Relaxed surfaces of K5InSe4 (P21/m)

Miller indices refer to the conventional cell with roughly a = 7.3 Å, b = 10.0 Å, c = 9.1 Å, beta = 91.8°. A slab's termination, or an adsorbate's site, needn't be the most stable one. Unless it was free, the lattice is the bulk crystal's, which may come from another functional.

A (001) slab (4 In, 20 K and 16 Se atoms), relaxed in r2SCAN+rVV10:
40
Lattice="7.1939 0 0 0 10.1359 0 0 0 33.4638" pbc="T T F"
K 0.07 2.534 7.938
K 4.89 5.349 9.231
K 4.89 9.855 9.231
Se 1.731 0.355 9.311
Se 1.731 4.713 9.311
Se 5.202 2.534 10.437
In 2.578 2.534 10.543
K 2.094 7.602 10.716
Se 5.432 7.602 11.345
K 0.061 5.092 12.214
K 0.061 10.112 12.214
Se 1.783 2.534 13.059
K 5.001 2.534 13.532
In 4.63 7.602 13.842
Se 2.036 7.602 13.873
Se 5.538 5.423 15.079
Se 5.538 9.781 15.079
K 2.303 0.266 15.227
K 2.303 4.801 15.227
K 0.218 7.602 16.579
K 6.734 2.534 16.885
K 4.649 5.334 18.236
K 4.649 9.869 18.236
Se 1.414 0.355 18.384
Se 1.414 4.713 18.384
In 2.322 2.534 19.622
Se 4.916 2.534 19.591
K 1.951 7.602 19.932
Se 5.169 7.602 20.405
K 6.891 0.024 21.25
K 6.891 5.044 21.25
Se 1.52 2.534 22.119
K 4.858 2.534 22.748
In 4.374 7.602 22.921
Se 1.75 7.602 23.027
K 2.062 0.281 24.233
K 2.062 4.787 24.233
Se 5.221 5.423 24.153
Se 5.221 9.781 24.153
K 6.882 7.602 25.525

A (011) slab (8 In, 40 K and 32 Se atoms), relaxed in r2SCAN+rVV10 with the first 30 atoms held:
80
Lattice="13.6124 0 0 0.2556 14.3854 0 0 0 29.0887" pbc="T T F"
Se 4.492 5.713 12.155
Se 4.62 12.905 12.155
K 3.874 2.47 12.473
K 4.002 9.663 12.473
K 1.18 6.95 12.756
K 1.308 14.143 12.756
Se 12.06 1.672 13.085
Se 12.187 8.865 13.085
Se 8.616 5.552 13.486
Se 8.744 12.745 13.486
K 11.741 4.931 13.607
K 11.869 12.124 13.607
K 8.893 2.322 13.859
K 9.02 9.514 13.859
K 6.065 0.134 14.544
K 6.193 7.327 14.544
K 3.365 5.139 15.23
K 3.493 12.332 15.23
K 0.517 2.53 15.481
K 0.645 9.723 15.481
Se 3.642 1.909 15.603
Se 3.77 9.102 15.603
Se 0.198 5.789 16.004
Se 0.326 12.982 16.004
K 11.078 0.511 16.333
K 11.206 7.703 16.333
K 8.384 4.991 16.616
K 8.512 12.183 16.616
Se 7.766 1.748 16.933
Se 7.894 8.941 16.933
K 13.587 0.043 8.319
K 11.077 5.49 8.333
K 8.194 2.728 8.639
Se 11.401 8.875 8.75
K 8.23 9.367 8.726
K 10.801 11.995 8.692
Se 11.261 1.979 8.757
Se 7.71 5.842 9.224
Se 7.721 12.755 9.21
K 4.989 0.403 9.72
K 2.228 5.022 9.735
K 5.033 7.584 9.711
K 2.665 11.688 9.836
Se 1.724 1.758 10.195
Se 1.91 8.647 10.165
In 13.078 9.551 10.614
Se 13.266 12.204 10.647
In 12.851 2.641 10.741
Se 12.947 5.204 10.801
K 9.7 0.223 11.089
K 10.014 7.27 11.199
Se 6.888 2.265 11.451
In 6.945 4.876 11.563
Se 6.961 9.36 11.575
In 7.055 11.957 11.605
In 5.313 2.585 17.526
In 5.459 9.89 17.483
Se 5.553 12.487 17.514
Se 5.37 5.196 17.638
K 2.244 0.191 17.89
K 2.557 7.238 18
Se 12.924 2.257 18.287
In 13.019 4.82 18.348
Se 12.859 9.643 18.441
In 13.048 12.296 18.475
Se 10.534 5.703 18.893
Se 10.604 13.199 18.924
K 9.849 10.158 19.253
K 10.03 2.439 19.354
K 7.268 7.058 19.369
K 7.48 14.263 19.377
Se 4.548 1.619 19.865
Se 4.792 9.091 19.879
Se 0.997 5.481 20.332
Se 1.113 12.972 20.339
K 4.064 4.733 20.449
K 1.713 9.852 20.397
K 4.284 12.479 20.363
K 1.181 1.971 20.756
K 12.283 7.418 20.77

A (10-1) slab (4 In, 20 K and 16 Se atoms), relaxed in r2SCAN+rVV10 with the first 10 atoms held:
40
Lattice="10.1359 0 0 0 11.4381 0 0 0 27.0238" pbc="T T F"
Se 2.534 8.793 12.653
Se 7.602 9.696 12.925
K 5.348 3.262 13.493
K 9.856 3.262 13.493
K 0 7.066 13.512
K 5.068 7.066 13.512
K 0.28 10.87 13.531
K 4.788 10.87 13.531
Se 2.534 4.435 14.098
Se 7.602 5.339 14.37
K 5.505 7.308 7.909
K 0.011 7.973 7.908
K 5.051 11.224 8.011
Se 2.906 8.833 8.333
Se 7.617 9.652 8.656
K 7.535 3.609 10.201
Se 0.429 5.916 10.332
K 2.188 11.053 10.402
Se 4.816 5.709 10.521
In 2.681 7.294 10.485
Se 5.356 1.245 10.789
In 7.593 11.181 10.804
Se 9.665 1.354 10.907
K 2.488 3.515 10.863
K 7.674 7.336 10.979
K 2.606 6.795 16.045
Se 4.597 1.339 16.116
Se 0.288 1.449 16.235
In 2.525 2.951 16.22
K 7.556 10.617 16.161
In 7.749 6.838 16.539
Se 9.884 8.423 16.503
K 7.256 3.078 16.621
Se 5.497 8.216 16.692
K 2.467 10.523 16.822
Se 2.549 4.479 18.368
Se 7.974 5.299 18.69
K 10.119 2.908 19.013
K 5.079 6.159 19.116
K 0.437 6.824 19.115

A (100) slab (4 In, 20 K and 16 Se atoms), relaxed in r2SCAN+rVV10:
40
Lattice="9.0862 0 0 0 10.1359 0 0 0 30.6248" pbc="T T F"
K 4.512 7.693 8.016
K 0.015 0.058 8.383
Se 6.234 9.833 9.57
Se 5.96 5.64 9.769
Se 0.893 7.549 9.751
Se 1.528 2.195 10.186
K 7.535 2.909 10.27
K 2.795 5 10.35
In 7.429 7.647 10.554
K 3.135 9.76 10.735
K 5.925 0.375 12.781
In 1.453 2.396 12.787
K 5.912 4.935 13.004
K 1.274 7.509 13.028
Se 7.292 7.739 13.161
Se 8.034 2.566 13.548
Se 2.704 4.598 13.586
Se 2.739 0.303 13.848
K 4.553 7.685 14.987
K 8.803 10.071 15.256
K 8.986 5.003 15.369
K 4.15 2.617 15.638
Se 5.965 5.371 16.777
Se 6 9.666 17.039
Se 0.669 7.634 17.077
Se 1.412 2.671 17.464
K 7.429 2.441 17.597
K 2.791 10.002 17.621
K 2.778 5.442 17.843
In 7.25 7.464 17.838
K 5.568 4.692 19.89
In 1.275 2.579 20.071
K 5.908 10.068 20.275
Se 7.175 7.263 20.439
K 1.168 7.977 20.355
Se 2.743 0.572 20.856
Se 7.811 2.481 20.873
Se 2.469 4.765 21.055
K 8.688 5.126 22.242
K 4.191 2.625 22.609

A (012) slab (6 In, 30 K and 24 Se atoms), relaxed in r2SCAN+rVV10 with the first 27 atoms held:
60
Lattice="7.1939 0 0 -0.2419 22.2137 0 0 0 29.8265" pbc="T T F"
Se 1.402 16.086 12.414
Se 1.731 2.66 12.58
K 1.996 19.349 12.645
K 0 0 12.841
K 4.956 2.865 13.037
Se 5.221 19.554 13.102
Se 5.55 6.127 13.268
K 2.297 5.609 13.651
K 0.224 8.741 13.757
Se 1.402 12.099 14.201
K 4.655 11.468 14.332
In 2.289 14.597 14.433
Se 4.888 14.568 14.368
K 6.952 17.589 14.913
In 4.421 20.581 15.394
K 2.297 1.495 15.494
Se 1.823 20.61 15.458
Se 5.55 0.865 15.626
K 6.728 4.223 16.069
K 4.655 7.354 16.176
Se 1.402 6.836 16.559
Se 1.49 15.624 16.725
K 1.996 10.099 16.789
K 6.952 12.964 16.985
Se 5.221 10.304 17.246
K 4.715 15.828 17.182
Se 5.308 19.091 17.412
K 4.959 3.716 7.84
K 0.085 0.577 7.923
Se 1.742 3.153 8.238
K 2.296 6.226 8.518
Se 5.466 6.701 8.886
K 0.031 9.181 9.084
Se 1.515 21.39 10.065
Se 5.196 1.677 10.153
In 2.572 1.665 10.298
K 4.675 20.788 10.274
K 7.141 4.57 10.748
Se 2.107 7.801 11.213
In 4.715 7.623 11.262
Se 5.592 10.166 11.462
K 2.519 10.936 11.465
K 6.765 13.472 12.094
K 4.601 16.644 12.107
K 2.092 18.58 17.778
K -0.033 21.832 17.816
Se 1.378 2.728 18.249
Se 4.792 5.25 18.396
K 4.62 2.196 18.641
In 2.196 5.213 18.627
K 6.91 8.167 19.053
In 4.387 11.243 19.568
K 2.07 14.356 19.618
Se 1.769 11.282 19.65
Se 5.24 13.748 19.746
Se 1.464 6.093 20.924
K 4.973 6.225 21.351
Se 5.233 9.652 21.487
K 2.097 9.014 21.824
K 6.871 12.225 21.92

A (023) slab (10 In, 50 K and 40 Se atoms), relaxed in r2SCAN+rVV10 with the first 60 atoms held:
100
Lattice="7.1939 0 0 -0.4837 35.4208 0 0 0 31.4506" pbc="T T F"
Se 1.731 2.611 12.556
Se 5.55 6.135 12.833
Se 4.888 14.647 12.938
K 4.956 2.868 12.986
K 0.224 8.788 13.014
In 2.289 14.683 12.999
K 2.055 23.857 12.987
K 4.413 29.755 12.978
K 0 0 13.126
Se 1.402 12.175 13.061
K -0.242 17.71 13.126
Se 5.308 23.246 13.191
K 6.486 26.633 13.239
K 2.297 5.666 13.274
K 4.655 11.564 13.265
In 4.421 20.738 13.253
Se 1.823 20.774 13.314
K 1.754 32.553 13.266
Se 1.16 29.286 13.419
Se 4.979 32.81 13.696
Se 1.49 15.971 15.155
Se 5.308 19.495 15.432
Se 4.646 28.006 15.538
K 2.297 1.796 15.586
K 4.655 7.694 15.577
K 4.715 16.228 15.585
K -0.018 22.148 15.613
In 2.047 28.042 15.598
K 6.952 13.36 15.725
Se 1.16 25.535 15.66
K 6.71 31.07 15.725
Se 5.55 1.185 15.79
K 6.728 4.572 15.838
K 1.996 10.492 15.866
K 2.055 19.025 15.873
K 4.413 24.924 15.865
Se 1.581 34.134 15.913
In 4.179 34.098 15.852
Se 1.402 7.224 16.019
Se 5.221 10.749 16.295
Se 1.248 29.331 17.754
Se 5.066 32.855 18.031
Se 4.888 5.945 18.137
K 0.224 0.087 18.212
In 2.289 5.981 18.197
K 2.055 15.155 18.185
K 4.413 21.054 18.177
K 4.473 29.587 18.184
Se 1.402 3.474 18.259
K 6.952 9.009 18.324
K 6.71 26.719 18.324
Se 5.308 14.544 18.39
K 6.486 17.931 18.437
K 4.655 2.863 18.464
In 4.421 12.037 18.452
Se 1.823 12.073 18.512
K 1.754 23.852 18.465
K 1.813 32.385 18.472
Se 1.16 20.584 18.618
Se 4.979 24.108 18.895
K 4.956 3.101 7.718
K 2.292 5.672 8.106
K 0.08 -0.003 8.174
Se 1.738 2.592 8.18
K 0.034 8.667 8.322
Se 5.463 6.191 8.414
Se 5.192 1.356 10.256
In 2.569 1.357 10.404
K 4.726 16.373 10.373
K -0.058 4.283 10.512
K 2.522 10.696 10.475
Se 1.272 34.28 10.459
Se 2.108 7.561 10.593
Se 5.591 9.938 10.559
In 4.713 7.376 10.668
Se 1.428 15.766 10.725
K 6.725 13.171 10.813
K 2.029 18.881 10.771
K 4.431 33.71 10.752
Se 5.153 19.493 11.009
K -0.246 21.919 10.951
Se 1.567 7.21 20.349
Se 5.348 10.861 20.589
Se 4.559 19.228 20.63
K 0.002 13.54 20.715
Se 1.144 16.717 20.765
K 1.832 28.417 20.784
K 5.021 7.383 20.879
In 1.964 19.213 20.865
K 6.656 22.178 20.94
K 2.177 10.194 21.02
Se 5.002 27.831 20.966
In 4.145 25.318 21.087
K 4.391 16.201 21.217
Se 1.528 25.374 21.158
Se 1.234 20.374 23.035
Se 4.993 23.968 23.176
K 6.629 26.572 23.309
K 4.717 20.531 23.458
K 1.854 23.377 23.587
